Relaxed structures from a DFT study of the reaction O-H* + O-AlEt2* → (O)2AlEt* + C2H6 (later ligand exchange; following O-H* + AlEt3 → O-AlEt2* + C2H6; the grafted Al is bonded to one O and one OH of the surface) on amorphous InGaZnO4 with 6.9 OH per nm²

They can include metastable forms and reference structures, such as a clean host or a free molecule. Learned potentials proposed many of the starting structures, and made any amorphous part.

A slab (AlC4Ga12H23In12O55Zn12), relaxed in r2SCAN+rVV10 with the first 49 atoms held:
119
Lattice="10.829 0 0 0.3179 10.7511 0 0 0 27.5" pbc="T T F"
H 6.159 1.301 6.038
H 9.985 6.903 6
O 6.706 1.677 6.732
H 1.831 8.44 6.737
O 10.09 6.826 6.95
O 8.868 9.608 7.05
H 6.772 5.285 7.134
O 2.513 8.651 7.381
H 3.297 10.146 7.561
Zn 3.717 7.121 7.902
Zn 6.086 3.032 8.03
O 6.423 4.947 7.963
O 2.601 5.678 8.016
In 7.698 0.346 8.124
Zn 0.766 6.134 8.088
Ga 9.493 8.29 8.071
O 3.888 10.652 8.162
O 5.386 7.717 8.442
O 4.489 2.702 9.114
O 0.259 7.92 9.051
O 1.716 3.176 9.243
Zn 1.709 9.127 9.236
Ga 4.83 9.322 9.173
O 7.258 2.042 9.269
In 2.622 1.39 9.402
H 9.552 5.044 9.396
O 10.501 5.272 9.447
O 6.345 10.305 9.376
O 8.415 7.617 9.45
In 3.377 4.463 9.578
In 6.727 6.307 9.645
O 9.246 10.389 9.787
O 0.994 0.127 9.881
O 3.435 8.629 10.243
In 5.629 1.426 10.6
O 8.09 4.944 10.619
O 4.987 5.459 10.582
Ga 10.218 0.599 10.681
O 9.913 2.411 10.734
Zn 8.079 2.971 10.749
In 10.23 7.105 10.838
In 7.68 9.351 10.783
In 0.573 3.853 10.89
O 3.678 0.929 11.12
O 2.184 5.177 11.183
Zn 4.381 7.154 11.381
O 6.287 7.765 11.385
O 6.467 2.804 11.964
Zn 2.419 8.977 11.968
O 0.557 8.517 11.868
O 6.577 0.078 11.973
O 1.543 2.355 12.209
O 10.407 5.535 12.203
Zn 5.683 4.579 12.293
Ga 8.686 4.978 12.442
O 9.979 0.34 12.523
O 8.753 8.303 12.452
Ga 2.924 1.219 12.863
O 3.311 7.348 12.906
Ga 7.094 7.543 13.07
Ga 10.25 9.324 13.085
O 8.904 3.302 13.199
O 7.183 5.721 13.207
In 2.312 5.445 13.28
O 3.034 10.145 13.3
In 10.742 2.161 13.507
In 6.567 1.292 13.593
O 4.266 4.626 13.654
O 4.449 1.684 13.883
O 6.028 8.472 14.21
Zn 4.128 8.623 14.16
O 0.976 4.111 14.517
O 1.568 1.288 14.66
Ga 4.759 3.274 14.771
O 1.345 6.642 14.8
O 10.774 9.541 14.814
Zn 1.812 10.154 14.944
O 7.468 0.055 15.009
O 6.614 2.98 14.999
Ga 8.411 3.427 15.021
H 1.863 7.314 15.285
O 9.73 2.17 15.449
O 9.132 5.047 15.463
Ga 6.943 9.283 15.616
Ga 0.207 5.456 15.731
O 2.942 8.76 15.732
Zn 9.215 0.351 15.782
O 8.297 8.085 15.845
In 1.519 2.71 16.116
O 3.664 3.214 16.293
Zn 10.242 8.572 16.506
H 3.514 8.983 16.482
Ga 8.493 6.41 16.583
O 5.611 9.51 16.835
H 3.794 3.947 16.905
O 10.312 6.736 16.962
O 1.031 4.456 17.164
O 10.17 10.257 17.357
H 5.803 10.224 17.45
H 7.707 1.516 17.613
O 7.151 5.731 17.551
O 1.3 1.312 17.704
H 0.549 4.478 17.998
H 6.625 6.421 17.964
H 2.132 1.021 18.088
H 9.74 2.932 18.127
Al 10.615 0.561 18.547
C 7.926 1.895 18.62
H 7.326 2.802 18.748
H 2.556 9.388 18.748
C 9.43 2.137 18.823
H 1.13 8.371 18.856
H 7.544 1.145 19.32
C 1.76 9.06 19.43
H 9.59 2.562 19.824
C 0.946 10.243 19.981
H 2.248 8.469 20.211
H 1.273 0.117 20.613
H 11.008 9.859 20.665

A slab (AlC4Ga12H23In12O55Zn12), relaxed in r2SCAN+rVV10 with the first 49 atoms held:
119
Lattice="10.829 0 0 0.3179 10.7511 0 0 0 27.5" pbc="T T F"
H 6.159 1.301 6.038
H 9.985 6.903 6
O 6.706 1.677 6.732
H 1.831 8.44 6.737
O 10.09 6.826 6.95
O 8.868 9.608 7.05
H 6.772 5.285 7.134
O 2.513 8.651 7.381
H 3.297 10.146 7.561
Zn 3.717 7.121 7.902
Zn 6.086 3.032 8.03
O 6.423 4.947 7.963
O 2.601 5.678 8.016
In 7.698 0.346 8.124
Zn 0.766 6.134 8.088
Ga 9.493 8.29 8.071
O 3.888 10.652 8.162
O 5.386 7.717 8.442
O 4.489 2.702 9.114
O 0.259 7.92 9.051
O 1.716 3.176 9.243
Zn 1.709 9.127 9.236
Ga 4.83 9.322 9.173
O 7.258 2.042 9.269
In 2.622 1.39 9.402
H 9.552 5.044 9.396
O 10.501 5.272 9.447
O 6.345 10.305 9.376
O 8.415 7.617 9.45
In 3.377 4.463 9.578
In 6.727 6.307 9.645
O 9.246 10.389 9.787
O 0.994 0.127 9.881
O 3.435 8.629 10.243
In 5.629 1.426 10.6
O 8.09 4.944 10.619
O 4.987 5.459 10.582
Ga 10.218 0.599 10.681
O 9.913 2.411 10.734
Zn 8.079 2.971 10.749
In 10.23 7.105 10.838
In 7.68 9.351 10.783
In 0.573 3.853 10.89
O 3.678 0.929 11.12
O 2.184 5.177 11.183
Zn 4.381 7.154 11.381
O 6.287 7.765 11.385
O 6.467 2.804 11.964
Zn 2.419 8.977 11.968
O 0.558 8.518 11.866
O 6.577 0.078 11.973
O 1.543 2.355 12.211
O 10.407 5.535 12.204
Zn 5.682 4.579 12.292
Ga 8.686 4.978 12.442
O 9.98 0.341 12.524
O 8.753 8.302 12.45
Ga 2.925 1.22 12.862
O 3.311 7.349 12.907
Ga 7.095 7.543 13.071
Ga 10.249 9.324 13.081
O 8.904 3.301 13.2
O 7.183 5.721 13.207
In 2.311 5.445 13.281
O 3.034 10.146 13.299
In 10.744 2.161 13.511
In 6.568 1.293 13.592
O 4.267 4.628 13.655
O 4.45 1.682 13.884
O 6.027 8.475 14.209
Zn 4.128 8.623 14.163
O 0.977 4.11 14.521
O 1.569 1.287 14.663
Ga 4.759 3.274 14.771
O 1.344 6.64 14.801
O 10.774 9.538 14.809
Zn 1.809 10.153 14.939
O 7.471 0.057 15.008
O 6.613 2.98 15
Ga 8.41 3.427 15.022
H 1.86 7.315 15.283
O 9.73 2.172 15.453
O 9.13 5.046 15.466
Ga 6.946 9.284 15.614
Ga 0.205 5.454 15.733
O 2.937 8.759 15.732
Zn 9.217 0.353 15.784
O 8.299 8.083 15.832
In 1.521 2.71 16.12
O 3.667 3.208 16.292
Zn 10.242 8.569 16.497
H 3.496 8.977 16.492
Ga 8.491 6.412 16.582
O 5.62 9.509 16.839
H 3.804 3.931 16.915
O 10.31 6.736 16.963
O 1.028 4.454 17.167
O 10.183 10.253 17.35
O 7.141 5.745 17.548
H 5.82 10.216 17.459
H 7.73 1.532 17.614
O 1.309 1.321 17.716
H 6.613 6.443 17.947
H 2.142 0.937 18.005
H 0.553 4.475 18.004
H 9.76 2.923 18.188
Al 10.635 0.542 18.549
C 7.943 1.87 18.637
H 1.597 8.577 18.572
H 7.34 2.77 18.798
C 9.446 2.108 18.858
H 2.874 9.734 18.925
H 7.56 1.091 19.303
C 2.017 9.206 19.366
H 9.598 2.505 19.871
C 0.97 10.174 19.94
H 2.439 8.529 20.116
H 11.019 9.587 20.441
H 1.108 0.023 20.737

A slab (AlC4Ga12H23In12O55Zn12), relaxed in r2SCAN+rVV10 with the first 49 atoms held:
119
Lattice="10.829 0 0 0.3179 10.7511 0 0 0 27.5" pbc="T T F"
H 6.159 1.301 6.038
H 9.985 6.903 6
O 6.706 1.677 6.732
H 1.831 8.44 6.737
O 10.09 6.826 6.95
O 8.868 9.608 7.05
H 6.772 5.285 7.134
O 2.513 8.651 7.381
H 3.297 10.146 7.561
Zn 3.717 7.121 7.902
Zn 6.086 3.032 8.03
O 6.423 4.947 7.963
O 2.601 5.678 8.016
In 7.698 0.346 8.124
Zn 0.766 6.134 8.088
Ga 9.493 8.29 8.071
O 3.888 10.652 8.162
O 5.386 7.717 8.442
O 4.489 2.702 9.114
O 0.259 7.92 9.051
O 1.716 3.176 9.243
Zn 1.709 9.127 9.236
Ga 4.83 9.322 9.173
O 7.258 2.042 9.269
In 2.622 1.39 9.402
H 9.552 5.044 9.396
O 10.501 5.272 9.447
O 6.345 10.305 9.376
O 8.415 7.617 9.45
In 3.377 4.463 9.578
In 6.727 6.307 9.645
O 9.246 10.389 9.787
O 0.994 0.127 9.881
O 3.435 8.629 10.243
In 5.629 1.426 10.6
O 8.09 4.944 10.619
O 4.987 5.459 10.582
Ga 10.218 0.599 10.681
O 9.913 2.411 10.734
Zn 8.079 2.971 10.749
In 10.23 7.105 10.838
In 7.68 9.351 10.783
In 0.573 3.853 10.89
O 3.678 0.929 11.12
O 2.184 5.177 11.183
Zn 4.381 7.154 11.381
O 6.287 7.765 11.385
O 6.467 2.804 11.964
Zn 2.419 8.977 11.968
O 0.557 8.517 11.867
O 6.577 0.078 11.973
O 1.544 2.355 12.213
O 10.407 5.535 12.204
Zn 5.682 4.579 12.292
Ga 8.686 4.979 12.442
O 9.982 0.341 12.525
O 8.753 8.302 12.452
Ga 2.925 1.22 12.863
O 3.31 7.348 12.906
Ga 7.094 7.543 13.07
Ga 10.25 9.324 13.084
O 8.904 3.302 13.198
O 7.183 5.72 13.207
In 2.313 5.443 13.281
O 3.031 10.147 13.3
In 10.745 2.162 13.512
In 6.569 1.294 13.592
O 4.267 4.626 13.655
O 4.45 1.682 13.884
O 6.028 8.47 14.212
Zn 4.127 8.624 14.159
O 0.978 4.111 14.52
O 1.566 1.287 14.671
Ga 4.759 3.274 14.771
O 1.348 6.643 14.801
O 10.775 9.534 14.812
Zn 1.81 10.15 14.942
O 7.475 0.053 15.001
O 6.613 2.98 15
Ga 8.411 3.43 15.02
H 1.867 7.31 15.291
O 9.729 2.174 15.45
O 9.131 5.052 15.458
Ga 6.942 9.287 15.614
Ga 0.206 5.456 15.73
O 2.955 8.773 15.742
Zn 9.218 0.354 15.781
O 8.289 8.085 15.862
In 1.519 2.71 16.126
O 3.666 3.21 16.294
Zn 10.237 8.573 16.508
H 3.55 9.02 16.468
Ga 8.494 6.407 16.59
O 5.605 9.546 16.823
H 3.804 3.935 16.914
O 10.312 6.738 16.963
O 1.026 4.458 17.166
H 5.797 10.28 17.413
O 10.183 10.261 17.35
H 7.688 1.513 17.565
O 7.161 5.706 17.555
O 1.296 1.337 17.741
H 0.548 4.486 18.001
H 6.658 6.381 18.019
H 2.125 0.993 18.087
H 9.704 2.948 18.11
Al 10.6 0.577 18.548
C 7.896 1.888 18.577
H 7.285 2.788 18.705
C 9.395 2.144 18.796
H 7.516 1.128 19.268
H 1.733 9.737 19.72
H 9.539 2.564 19.801
H 10.34 8.537 19.784
C 0.823 10.266 20.044
C 10.647 9.23 20.573
H 0.832 0.163 20.867
H 9.736 9.709 20.944
H 11.045 8.624 21.393

A slab (AlC4Ga12H23In12O55Zn12), relaxed in r2SCAN+rVV10 with the first 49 atoms held:
119
Lattice="10.829 0 0 0.3179 10.7511 0 0 0 27.5" pbc="T T F"
H 6.159 1.301 6.038
H 9.985 6.903 6
O 6.706 1.677 6.732
H 1.832 8.44 6.737
O 10.09 6.826 6.95
O 8.868 9.608 7.05
H 6.772 5.285 7.134
O 2.513 8.651 7.381
H 3.297 10.146 7.561
Zn 3.717 7.121 7.902
Zn 6.086 3.032 8.03
O 6.423 4.947 7.963
O 2.601 5.678 8.016
In 7.698 0.346 8.124
Zn 0.766 6.134 8.088
Ga 9.493 8.29 8.071
O 3.888 10.652 8.162
O 5.386 7.717 8.442
O 4.489 2.702 9.114
O 0.259 7.92 9.051
O 1.716 3.176 9.243
Zn 1.709 9.127 9.236
Ga 4.83 9.322 9.173
O 7.258 2.042 9.269
In 2.622 1.39 9.402
H 9.552 5.044 9.396
O 10.501 5.272 9.447
O 8.415 7.617 9.45
O 6.345 10.305 9.376
In 3.377 4.463 9.578
In 6.727 6.307 9.645
O 9.246 10.39 9.787
O 0.994 0.127 9.881
O 3.435 8.628 10.243
In 5.629 1.426 10.6
O 8.09 4.944 10.619
O 4.987 5.459 10.582
Ga 10.218 0.599 10.681
O 9.913 2.411 10.734
Zn 8.079 2.971 10.749
In 10.23 7.105 10.838
In 7.68 9.351 10.783
In 0.573 3.853 10.89
O 3.678 0.929 11.12
O 2.184 5.177 11.183
Zn 4.381 7.154 11.381
O 6.286 7.765 11.385
O 6.467 2.804 11.964
Zn 2.419 8.978 11.968
O 0.548 8.521 11.882
O 6.556 0.071 11.98
O 10.423 5.548 12.206
O 1.526 2.335 12.288
Zn 5.696 4.578 12.265
Ga 8.698 4.99 12.439
O 9.991 0.352 12.533
O 8.742 8.315 12.461
Ga 2.936 1.223 12.824
O 3.271 7.36 12.887
Ga 7.086 7.542 13.08
Ga 10.238 9.345 13.081
O 8.935 3.31 13.157
O 7.183 5.72 13.195
In 2.281 5.456 13.278
O 2.949 10.186 13.329
In 6.487 1.264 13.614
In 10.746 2.153 13.625
O 4.241 4.654 13.564
O 4.388 1.72 13.9
O 5.952 8.465 14.163
Zn 4.058 8.606 14.17
O 1.001 4.085 14.531
Ga 4.75 3.365 14.744
O 1.281 6.618 14.822
O 10.708 9.575 14.841
O 1.413 1.28 14.925
O 6.576 2.99 14.921
Ga 8.348 3.427 14.948
Zn 1.784 10.156 15
O 7.329 0.007 15.066
H 1.812 7.271 15.321
O 9.545 2.126 15.44
O 9.095 5.041 15.363
Ga 6.839 9.205 15.616
Ga 10.969 5.382 15.723
O 8.188 7.969 15.736
O 2.884 8.726 15.743
Zn 9.084 0.351 15.816
In 1.841 2.831 16.137
O 3.833 3.517 16.296
Zn 10.13 8.452 16.32
Ga 8.419 6.324 16.543
H 3.491 8.932 16.473
O 5.528 9.274 16.872
O 10.233 6.682 16.954
H 5.93 1.222 17.082
O 0.686 4.245 17.172
H 5.604 10.042 17.447
O 9.951 10.098 17.366
O 7.113 5.576 17.503
H 6.447 6.207 17.792
O 2.691 1.906 17.918
C 5.858 1.807 18.01
H 6.733 2.47 17.982
Al 4.241 2.938 17.965
H 0.919 4.675 17.999
H 9.403 10.108 18.154
H 2.158 1.734 18.697
H 3.617 5.262 18.828
H 6.841 0.247 19.241
C 5.952 0.891 19.24
H 5.083 0.229 19.335
C 3.97 4.347 19.325
H 4.942 4.621 19.756
H 1.996 3.762 20.086
H 5.992 1.473 20.164
C 3.002 3.983 20.461
H 3.332 3.092 21.004
H 2.888 4.779 21.203

A slab (AlC4Ga12H23In12O55Zn12), relaxed in r2SCAN+rVV10 with the first 49 atoms held:
119
Lattice="10.829 0 0 0.3179 10.7511 0 0 0 27.5" pbc="T T F"
H 6.159 1.301 6.038
H 9.985 6.903 6
O 6.706 1.677 6.732
H 1.832 8.44 6.737
O 10.09 6.826 6.95
O 8.868 9.608 7.05
H 6.772 5.285 7.134
O 2.513 8.651 7.381
H 3.297 10.146 7.561
Zn 3.717 7.121 7.902
Zn 6.086 3.032 8.03
O 6.423 4.947 7.963
O 2.601 5.678 8.016
In 7.698 0.346 8.124
Zn 0.766 6.134 8.088
Ga 9.493 8.29 8.071
O 3.888 10.652 8.162
O 5.386 7.717 8.442
O 4.489 2.702 9.114
O 0.259 7.92 9.051
O 1.716 3.176 9.243
Zn 1.709 9.127 9.236
Ga 4.83 9.322 9.173
O 7.258 2.042 9.269
In 2.622 1.39 9.402
H 9.552 5.044 9.396
O 10.501 5.272 9.447
O 8.415 7.617 9.45
O 6.345 10.305 9.376
In 3.377 4.463 9.578
In 6.727 6.307 9.645
O 9.246 10.39 9.787
O 0.994 0.127 9.881
O 3.435 8.628 10.243
In 5.629 1.426 10.6
O 8.09 4.944 10.619
O 4.987 5.459 10.582
Ga 10.218 0.599 10.681
O 9.913 2.411 10.734
Zn 8.079 2.971 10.749
In 10.23 7.105 10.838
In 7.68 9.351 10.783
In 0.573 3.853 10.89
O 3.678 0.929 11.12
O 2.184 5.177 11.183
Zn 4.381 7.154 11.381
O 6.286 7.765 11.385
O 6.467 2.804 11.964
Zn 2.419 8.978 11.968
O 0.547 8.522 11.883
O 6.554 0.069 11.98
O 10.423 5.549 12.205
O 1.527 2.334 12.287
Zn 5.696 4.577 12.265
Ga 8.699 4.99 12.439
O 9.99 0.351 12.533
O 8.739 8.314 12.467
Ga 2.937 1.222 12.825
O 3.276 7.363 12.888
Ga 7.081 7.539 13.075
Ga 10.237 9.345 13.083
O 8.935 3.312 13.159
O 7.183 5.719 13.195
In 2.285 5.457 13.278
O 2.952 10.185 13.329
In 6.494 1.266 13.614
In 10.745 2.156 13.624
O 4.243 4.653 13.564
O 4.391 1.72 13.898
O 5.961 8.448 14.18
Zn 4.065 8.609 14.173
O 1.004 4.083 14.53
Ga 4.752 3.364 14.744
O 1.286 6.616 14.82
O 10.702 9.568 14.844
O 1.411 1.276 14.921
O 6.58 2.993 14.918
Ga 8.351 3.435 14.953
Zn 1.781 10.151 14.998
O 7.342 0.003 15.058
H 1.814 7.271 15.319
O 9.548 2.131 15.441
O 9.097 5.054 15.363
Ga 6.832 9.218 15.63
Ga 10.974 5.383 15.722
O 2.88 8.723 15.741
Zn 9.095 0.351 15.811
O 8.174 7.99 15.84
In 1.841 2.826 16.134
O 3.834 3.513 16.296
Zn 10.131 8.462 16.349
H 3.49 8.943 16.466
Ga 8.433 6.319 16.575
O 5.482 9.362 16.84
O 10.251 6.682 16.959
H 6.009 1.249 17.092
O 0.688 4.24 17.169
H 5.532 10.178 17.347
O 9.989 10.124 17.372
O 7.157 5.514 17.529
O 2.704 1.883 17.904
H 6.73 2.574 17.943
H 6.489 6.117 17.87
C 5.903 1.853 18.004
Al 4.245 2.925 17.961
H 0.923 4.67 17.997
H 9.44 10.142 18.16
H 2.176 1.688 18.681
H 3.6 5.241 18.838
H 7.027 0.43 19.272
C 6.081 0.987 19.259
C 3.962 4.327 19.329
H 5.281 0.247 19.378
H 4.932 4.605 19.759
H 1.995 3.718 20.092
H 6.07 1.598 20.166
C 2.999 3.949 20.466
H 3.341 3.06 21.005
H 2.878 4.742 21.21

A slab (AlC2Ga12H17In12O55Zn12), relaxed in r2SCAN+rVV10 with the first 49 atoms held:
111
Lattice="10.829 0 0 0.3179 10.7511 0 0 0 27.5" pbc="T T F"
H 6.159 1.301 6.038
H 9.985 6.903 6
O 6.706 1.677 6.732
H 1.832 8.44 6.737
O 10.09 6.826 6.95
O 8.868 9.608 7.05
H 6.772 5.285 7.134
O 2.513 8.651 7.381
H 3.297 10.146 7.561
Zn 3.717 7.121 7.902
Zn 6.086 3.032 8.03
O 6.423 4.947 7.963
O 2.601 5.678 8.016
In 7.698 0.346 8.124
Zn 0.766 6.134 8.088
Ga 9.493 8.29 8.071
O 3.888 10.652 8.162
O 5.386 7.717 8.442
O 4.489 2.702 9.114
O 0.259 7.92 9.051
O 1.716 3.176 9.243
Zn 1.709 9.127 9.236
Ga 4.83 9.322 9.173
O 7.258 2.042 9.269
In 2.622 1.39 9.402
H 9.552 5.044 9.396
O 10.501 5.272 9.447
O 8.415 7.617 9.45
O 6.345 10.305 9.376
In 3.377 4.463 9.578
In 6.727 6.307 9.645
O 9.246 10.39 9.787
O 0.994 0.127 9.881
O 3.435 8.628 10.243
In 5.629 1.426 10.6
O 8.09 4.944 10.619
O 4.987 5.459 10.582
Ga 10.218 0.599 10.681
O 9.913 2.411 10.734
Zn 8.079 2.971 10.749
In 10.23 7.105 10.838
In 7.68 9.351 10.783
In 0.573 3.853 10.89
O 3.678 0.929 11.12
O 2.184 5.177 11.183
Zn 4.381 7.154 11.381
O 6.286 7.765 11.385
O 6.467 2.804 11.964
Zn 2.419 8.978 11.968
O 0.54 8.527 11.89
O 6.564 0.064 11.961
O 10.412 5.541 12.205
O 1.537 2.356 12.263
Zn 5.671 4.571 12.309
Ga 8.682 4.998 12.443
O 9.983 0.36 12.536
O 8.73 8.306 12.483
Ga 2.934 1.216 12.815
O 3.311 7.361 12.913
Ga 7.055 7.562 13.084
Ga 10.216 9.353 13.087
O 8.915 3.321 13.185
O 7.165 5.734 13.198
In 2.313 5.449 13.291
O 2.977 10.171 13.314
In 6.6 1.28 13.575
In 10.743 2.203 13.594
O 4.475 1.688 13.745
O 4.258 4.627 13.697
Zn 4.107 8.663 14.175
O 6.009 8.448 14.277
O 1.06 4.073 14.567
O 1.388 1.245 14.798
Ga 4.769 3.233 14.754
O 1.305 6.618 14.82
O 10.692 9.53 14.851
O 7.858 10.741 14.922
O 6.618 2.954 14.956
Ga 8.37 3.482 14.999
Zn 1.768 10.12 14.954
O 9.106 5.135 15.337
H 1.819 7.276 15.324
O 9.62 2.222 15.493
Ga 0.171 5.394 15.73
Ga 6.749 9.466 15.678
Zn 9.228 0.396 15.756
O 2.903 8.752 15.758
In 1.849 2.682 16.148
O 3.954 2.702 16.292
O 8.008 8.206 16.281
Zn 10.071 8.548 16.449
H 3.513 9.149 16.402
O 5.287 10.344 16.351
Ga 8.409 6.407 16.577
O 10.237 6.725 16.935
Al 4.397 1.086 17.122
O 0.925 4.283 17.141
O 10.202 10.261 17.373
O 2.588 1.021 17.48
O 7.24 5.374 17.452
H 2.066 0.35 17.925
H 6.57 5.851 17.947
H 0.697 4.421 18.064
H 9.67 10.358 18.168
H 6.571 1.618 18.288
H 5.234 3.709 18.65
C 5.535 1.557 18.654
C 5.168 2.873 19.35
H 5.538 0.732 19.377
H 4.143 2.851 19.731
H 5.823 3.104 20.197

A slab (AlC2Ga12H17In12O55Zn12), relaxed in r2SCAN+rVV10 with the first 49 atoms held:
111
Lattice="10.829 0 0 0.3179 10.7511 0 0 0 27.5" pbc="T T F"
H 6.159 1.301 6.038
H 9.985 6.903 6
O 6.706 1.677 6.732
H 1.832 8.44 6.737
O 10.09 6.826 6.95
O 8.868 9.608 7.05
H 6.772 5.285 7.134
O 2.513 8.651 7.381
H 3.297 10.146 7.561
Zn 3.717 7.121 7.902
Zn 6.086 3.032 8.03
O 6.423 4.947 7.963
O 2.601 5.678 8.016
In 7.698 0.346 8.124
Zn 0.766 6.134 8.088
Ga 9.493 8.29 8.071
O 3.888 10.652 8.162
O 5.386 7.717 8.442
O 4.489 2.702 9.114
O 0.259 7.92 9.051
O 1.716 3.176 9.243
Zn 1.709 9.127 9.236
Ga 4.83 9.322 9.173
O 7.258 2.042 9.269
In 2.622 1.39 9.402
H 9.552 5.044 9.396
O 10.501 5.272 9.447
O 8.415 7.617 9.45
O 6.345 10.305 9.376
In 3.377 4.463 9.578
In 6.727 6.307 9.645
O 9.246 10.39 9.787
O 0.994 0.127 9.881
O 3.435 8.628 10.243
In 5.629 1.426 10.6
O 8.09 4.944 10.619
O 4.987 5.459 10.582
Ga 10.218 0.599 10.681
O 9.913 2.411 10.734
Zn 8.079 2.971 10.749
In 10.23 7.105 10.838
In 7.68 9.351 10.783
In 0.573 3.853 10.89
O 3.678 0.929 11.12
O 2.184 5.177 11.183
Zn 4.381 7.154 11.381
O 6.286 7.765 11.385
O 6.467 2.804 11.964
Zn 2.419 8.978 11.968
O 0.54 8.527 11.889
O 6.563 0.064 11.96
O 10.413 5.54 12.204
O 1.536 2.356 12.262
Zn 5.67 4.57 12.311
Ga 8.683 4.998 12.442
O 9.983 0.36 12.536
O 8.73 8.304 12.481
Ga 2.934 1.216 12.816
O 3.313 7.362 12.914
Ga 7.056 7.56 13.082
Ga 10.216 9.352 13.088
O 8.916 3.32 13.184
O 7.166 5.732 13.198
In 2.316 5.45 13.292
O 2.978 10.171 13.313
In 6.602 1.281 13.574
In 10.743 2.2 13.594
O 4.477 1.69 13.744
O 4.26 4.626 13.701
Zn 4.109 8.667 14.177
O 6.011 8.444 14.279
O 1.064 4.075 14.567
O 1.396 1.246 14.794
Ga 4.772 3.231 14.757
O 1.309 6.618 14.821
O 10.693 9.526 14.85
O 7.864 10.74 14.915
O 6.621 2.952 14.96
Ga 8.374 3.485 14.998
Zn 1.763 10.118 14.951
O 9.11 5.14 15.333
H 1.821 7.279 15.323
O 9.623 2.223 15.492
Ga 0.174 5.396 15.729
Ga 6.751 9.47 15.672
Zn 9.22 0.4 15.774
O 2.902 8.753 15.757
In 1.851 2.683 16.146
O 3.959 2.7 16.298
O 8.01 8.215 16.29
O 5.278 10.346 16.328
H 3.515 9.153 16.396
Zn 10.079 8.554 16.459
Ga 8.412 6.414 16.573
O 10.238 6.727 16.934
Al 4.389 1.079 17.122
O 0.931 4.287 17.141
O 7.241 5.375 17.441
O 10.249 10.269 17.369
O 2.583 1.025 17.485
H 7.432 1.703 17.584
H 2.052 0.346 17.909
H 6.534 5.851 17.882
H 0.682 4.409 18.06
H 7.147 0.066 18.181
H 9.722 10.393 18.164
C 7.027 1.129 18.425
C 5.549 1.465 18.668
H 5.457 2.521 18.947
H 7.663 1.338 19.294
H 5.194 0.898 19.539

A slab (AlC2Ga12H17In12O55Zn12), relaxed in r2SCAN+rVV10 with the first 49 atoms held:
111
Lattice="10.829 0 0 0.3179 10.7511 0 0 0 27.5" pbc="T T F"
H 6.159 1.301 6.038
H 9.985 6.903 6
O 6.706 1.677 6.732
H 1.832 8.44 6.737
O 10.09 6.826 6.95
O 8.868 9.608 7.05
H 6.772 5.285 7.134
O 2.513 8.651 7.381
H 3.297 10.146 7.561
Zn 3.717 7.121 7.902
Zn 6.086 3.032 8.03
O 6.423 4.947 7.963
O 2.601 5.678 8.016
In 7.698 0.346 8.124
Zn 0.766 6.134 8.088
Ga 9.493 8.29 8.071
O 3.888 10.652 8.162
O 5.386 7.717 8.442
O 4.489 2.702 9.114
O 0.259 7.92 9.051
O 1.716 3.176 9.243
Zn 1.709 9.127 9.236
Ga 4.83 9.322 9.173
O 7.258 2.042 9.269
In 2.622 1.39 9.402
H 9.552 5.044 9.396
O 10.501 5.272 9.447
O 8.415 7.617 9.45
O 6.345 10.305 9.376
In 3.377 4.463 9.578
In 6.727 6.307 9.645
O 9.246 10.39 9.787
O 0.994 0.127 9.881
O 3.435 8.628 10.243
In 5.629 1.426 10.6
O 8.09 4.944 10.619
O 4.987 5.459 10.582
Ga 10.218 0.599 10.681
O 9.913 2.411 10.734
Zn 8.079 2.971 10.749
In 10.23 7.105 10.838
In 7.68 9.351 10.783
In 0.573 3.853 10.89
O 3.678 0.929 11.12
O 2.184 5.177 11.183
Zn 4.381 7.154 11.381
O 6.286 7.765 11.385
O 6.467 2.804 11.964
Zn 2.419 8.978 11.968
O 0.54 8.528 11.891
O 6.563 0.064 11.961
O 10.412 5.541 12.204
O 1.537 2.357 12.264
Zn 5.67 4.57 12.311
Ga 8.681 4.999 12.44
O 9.98 0.361 12.536
O 8.731 8.305 12.483
Ga 2.935 1.216 12.816
O 3.313 7.361 12.914
Ga 7.057 7.562 13.084
Ga 10.215 9.353 13.089
O 8.916 3.324 13.188
O 7.166 5.733 13.199
In 2.313 5.448 13.292
O 2.978 10.17 13.314
In 6.603 1.279 13.575
In 10.742 2.197 13.593
O 4.478 1.687 13.746
O 4.259 4.627 13.702
Zn 4.11 8.661 14.178
O 6.012 8.443 14.282
O 1.059 4.074 14.57
O 1.395 1.247 14.795
Ga 4.771 3.231 14.756
O 1.301 6.618 14.816
O 10.696 9.527 14.852
O 7.867 10.737 14.914
O 6.62 2.949 14.964
Ga 8.373 3.481 14.999
Zn 1.768 10.12 14.952
H 1.814 7.282 15.315
O 9.104 5.132 15.356
O 9.624 2.22 15.492
Ga 0.172 5.397 15.733
Ga 6.755 9.471 15.675
Zn 9.223 0.397 15.775
O 2.896 8.743 15.752
In 1.85 2.684 16.145
O 3.956 2.7 16.295
O 8.012 8.215 16.292
O 5.286 10.348 16.336
H 3.494 9.131 16.411
Zn 10.077 8.555 16.455
Ga 8.414 6.415 16.587
O 10.243 6.73 16.938
Al 4.392 1.081 17.122
O 0.923 4.283 17.145
O 10.237 10.268 17.376
O 2.585 1.019 17.481
O 7.242 5.407 17.488
H 7.445 1.632 17.584
H 2.059 0.362 17.942
H 6.554 5.907 17.933
H 0.69 4.418 18.067
H 9.697 10.386 18.162
H 7.12 0.036 18.269
C 7.022 1.113 18.452
C 5.55 1.496 18.663
H 5.484 2.566 18.885
H 7.656 1.36 19.312
H 5.173 0.985 19.559
